Relaxed surfaces of NiS2O6F2 (P-3)

Miller indices refer to the conventional cell with roughly a = 5.0 Å, c = 7.0 Å. A slab's termination, or an adsorbate's site, needn't be the most stable one. Unless it was free, the lattice is the bulk crystal's, which may come from another functional.

A (0001) slab with H2O added as an adsorbate (12 F, 2 H, 6 Ni, 37 O and 12 S atoms, net moment 12 μB), relaxed in r2SCAN+rVV10+U with the first 18 atoms held:
69
Lattice="0 8.4705 0 -7.3357 4.2353 0 0 0 26.8483" pbc="T T F"
F -2.448 1.414 5.734
F -4.893 5.648 5.734
F -0.003 5.648 5.733
S -2.449 1.414 7.289
S -4.894 5.649 7.288
S -0.003 5.649 7.288
O -1.859 2.692 7.624
O -4.082 4.499 7.625
O -6.296 5.521 7.623
O -1.405 5.521 7.624
O -4.304 6.927 7.623
O -6.527 8.734 7.624
O -1.637 8.734 7.624
O -3.851 9.756 7.624
O -6.749 11.162 7.623
Ni -0.003 0.002 8.828
Ni -2.448 4.237 8.829
Ni -4.893 8.472 8.828
O -0.588 1.544 10.037
O -3.493 2.958 10.034
O -5.709 3.973 10.033
O -0.818 3.973 10.034
O -3.034 5.781 10.037
O -5.937 7.192 10.032
O -1.047 7.194 10.034
O -3.263 8.21 10.031
O -5.48 10.015 10.034
S -0.002 2.825 10.369
S -2.449 7.062 10.368
S -4.895 11.295 10.368
F -7.334 7.063 11.925
F -2.451 7.066 11.924
F -4.897 11.294 11.924
F -2.439 1.444 12.413
F -4.896 5.623 12.415
F -0.021 5.653 12.414
S -2.448 1.429 13.969
S -4.896 5.644 13.97
S -0.012 5.653 13.97
O -1.865 2.706 14.322
O -4.081 4.502 14.322
O -6.297 5.516 14.308
O -1.411 5.52 14.313
O -4.311 6.93 14.284
O -6.531 8.74 14.298
O -1.634 8.748 14.296
O -3.852 9.763 14.293
O -6.76 11.169 14.3
Ni -2.452 4.251 15.534
Ni -4.891 8.474 15.488
Ni -0.014 8.473 15.509
O -0.593 1.55 16.722
O -3.5 2.955 16.73
O -5.715 3.975 16.719
O -0.809 3.98 16.726
O -3.046 5.795 16.731
O -5.934 7.187 16.692
O -1.052 7.195 16.713
O -3.261 8.224 16.683
O -5.491 10.016 16.699
S -7.331 7.063 17.041
S -4.905 11.292 17.044
S -2.456 7.076 17.053
F -7.3 7.057 18.607
F -2.464 7.124 18.598
F -4.922 11.273 18.609
H -3.163 3.751 19.695
O -2.443 4.387 19.718
H -1.655 3.849 19.825

A (0001) slab (12 F, 6 Ni, 36 O and 12 S atoms, net moment 12 μB), relaxed in r2SCAN+rVV10+U with the first 18 atoms held:
66
Lattice="0 8.4705 0 -7.3357 4.2353 0 0 0 26.8483" pbc="T T F"
F -2.448 1.414 5.734
F -4.893 5.648 5.734
F -0.003 5.648 5.733
S -2.449 1.414 7.289
S -4.894 5.649 7.288
S -0.003 5.649 7.288
O -1.859 2.692 7.624
O -4.082 4.499 7.625
O -6.296 5.521 7.623
O -1.405 5.521 7.624
O -4.304 6.927 7.623
O -6.527 8.734 7.624
O -1.637 8.734 7.624
O -3.851 9.756 7.624
O -6.749 11.162 7.623
Ni -0.003 0.002 8.828
Ni -2.448 4.237 8.829
Ni -4.893 8.472 8.828
O -0.589 1.545 10.034
O -3.492 2.957 10.034
O -5.709 3.973 10.033
O -0.818 3.973 10.035
O -3.035 5.781 10.035
O -5.937 7.192 10.035
O -1.047 7.192 10.034
O -3.263 8.209 10.035
O -5.48 10.016 10.035
S -4.893 2.825 10.369
S -0.003 2.825 10.369
S -2.448 7.061 10.369
F -4.893 2.827 11.925
F -0.003 2.825 11.925
F -2.447 7.061 11.925
F -2.448 1.416 12.426
F -4.894 5.648 12.426
F -0.005 5.649 12.426
S -2.449 1.415 13.982
S -4.894 5.649 13.982
S -0.004 5.65 13.982
O -1.862 2.694 14.317
O -4.079 4.502 14.317
O -6.296 5.518 14.317
O -1.405 5.518 14.318
O -4.308 6.93 14.315
O -6.524 8.737 14.316
O -1.634 8.737 14.316
O -3.851 9.753 14.315
O -6.752 11.165 14.315
Ni -0.004 0.002 15.521
Ni -2.449 4.238 15.524
Ni -4.894 8.473 15.521
O -0.593 1.548 16.726
O -3.492 2.953 16.726
O -5.706 3.976 16.725
O -0.815 3.976 16.727
O -3.039 5.783 16.727
O -5.936 7.19 16.727
O -1.047 7.189 16.726
O -3.261 8.212 16.726
O -5.484 10.018 16.727
S -4.894 2.826 17.061
S -0.003 2.826 17.062
S -2.449 7.062 17.062
F -4.894 2.827 18.616
F -0.003 2.825 18.616
F -2.449 7.063 18.617
